Relaxed structures: Fm-3m LiBr(100) on Amm2 BaTiO3(100)

1 cell of LiBr(100) on 1 of BaTiO3(100), with [01-1] along [011]; the film is strained by +4.4% and +4.2% in the plane and −2.5% along its normal. The learned potential PET-MAD placed the film on the substrate, for up to three pairs of terminations. DFT then relaxed up to 6 Å on each side of the interface, with the rest of the substrate held and the rest of the film rigid, and the same atoms of each slab alone.

The interface (5 Ba, 7 Br, 7 Li, 15 O and 5 Ti atoms), relaxed in r2SCAN+rVV10:
39
Lattice="4.0134 0 0 0.0106 4.0134 0 0 0 50.4" pbc="T T F"
O 2.067 2.065 7.03
Ba 0.015 4.011 7.077
O 2.048 0.068 8.936
O 0.071 2.046 8.936
Ti 1.984 1.973 8.922
Ba 0.006 0.003 10.973
O 2.067 2.062 10.965
O 2.055 0.081 12.935
Ti 1.97 1.965 12.935
O 0.087 2.055 12.935
Ba 0.005 0.005 14.921
O 2.067 2.062 14.921
O 2.055 0.081 16.906
Ti 1.97 1.965 16.906
O 0.087 2.055 16.906
Ba 0.005 0.005 18.892
O 2.067 2.062 18.892
O 2.058 0.092 20.876
Ti 1.961 1.956 20.871
O 0.097 2.057 20.874
Ba 0.003 0.004 22.881
O 2.075 2.071 22.86
Ti 1.926 1.95 24.804
O 0.127 2.068 24.838
O 2.126 0.111 24.86
Li 3.601 0.04 26.399
Br 2.196 2.117 27.386
Br 0.138 0.107 30.091
Li 1.997 2.094 30.224
Li 0.131 0.111 32.774
Br 2.143 2.118 32.774
Br 0.131 0.111 35.428
Li 2.143 2.118 35.428
Li 0.131 0.111 38.081
Br 2.143 2.118 38.081
Br 0.129 0.106 40.696
Li 2.159 2.128 40.776
Li 0.136 0.115 43.219
Br 2.146 2.113 43.429

The strained slab of Fm-3m LiBr(100) alone (7 Br and 7 Li atoms), relaxed in r2SCAN+rVV10:
14
Lattice="4.0134 0 0 0.0106 4.0134 0 0 0 30.24" pbc="T T F"
Br 2.178 2.124 7.124
Li 3.947 0.092 7.342
Li 2.102 2.084 9.769
Br 0.172 0.131 9.85
Li 0.151 0.124 12.462
Br 2.163 2.131 12.462
Br 0.151 0.124 15.115
Li 2.163 2.131 15.115
Li 0.151 0.124 17.769
Br 2.163 2.131 17.769
Br 0.149 0.12 20.384
Li 2.179 2.142 20.464
Li 0.155 0.128 22.907
Br 2.165 2.127 23.116

The interface (5 Ba, 7 Br, 7 Li, 15 O and 5 Ti atoms), relaxed in r2SCAN+rVV10:
39
Lattice="4.0134 0 0 0.0106 4.0134 0 0 0 50.4" pbc="T T F"
O 2.101 0.146 6.647
O 0.157 2.097 6.646
Ti 1.956 1.95 6.766
Ba 0.008 0.006 8.563
O 2.075 2.068 8.645
O 2.066 0.1 10.632
Ti 1.951 1.947 10.648
O 0.108 2.064 10.632
Ba 0.005 0.005 12.613
O 2.067 2.062 12.613
O 2.055 0.081 14.599
Ti 1.97 1.965 14.599
O 0.087 2.055 14.599
Ba 0.005 0.005 16.584
O 2.067 2.062 16.584
O 2.055 0.081 18.57
Ti 1.97 1.965 18.57
O 0.087 2.055 18.57
Ba 0.008 0.009 20.528
O 2.066 2.06 20.545
O 2.043 0.069 22.538
O 0.075 2.044 22.538
Ti 1.985 1.98 22.575
Ba 0.009 0.01 24.368
O 2.06 2.051 24.517
Li 2.05 2.045 26.786
Br 0.084 0.026 27.426
Br 2.092 2.033 29.939
Li 0.096 0.034 30.07
Br 0.082 0.027 32.639
Li 2.094 2.034 32.639
Li 0.082 0.027 35.292
Br 2.094 2.034 35.292
Br 0.082 0.027 37.946
Li 2.094 2.034 37.946
Li 0.098 0.038 40.641
Br 2.092 2.029 40.561
Li 2.098 2.038 43.084
Br 0.084 0.023 43.293
